Relaxed structures from a DFT study of gaseous CrOCl3; name: trichlorooxochromium

They can include metastable forms and fragments. An ion may have rearranged or come apart. Learned potentials proposed many of the starting structures.

The neutral form of CrOCl3 (3 Cl, 1 Cr and 1 O atoms, doublet), relaxed in ωB97X-D3(BJ):
5
pbc="F F F"
Cr 0.043 0.087 -0.147
O -0.143 1.373 -0.919
Cl -1.062 0.347 1.64
Cl 2.019 -0.233 0.495
Cl -0.857 -1.574 -1.07

The cation of CrOCl3 (3 Cl, 1 Cr and 1 O atoms, charge +1, singlet), relaxed in ωB97X-D3(BJ):
5
pbc="F F F"
Cr -0.009 0.073 -0.043
O -0.175 1.343 -0.814
Cl -1.042 0.236 1.695
Cl 1.968 -0.199 0.321
Cl -0.742 -1.453 -1.159

The anion of CrOCl3 (3 Cl, 1 Cr and 1 O atoms, charge -1, triplet), relaxed in ωB97X-D3(BJ):
5
pbc="F F F"
Cr 0 0.153 -0.139
O 0.001 1.289 -1.182
Cl -1.184 0.655 1.677
Cl 2.042 -0.359 0.58
Cl -0.86 -1.738 -0.937
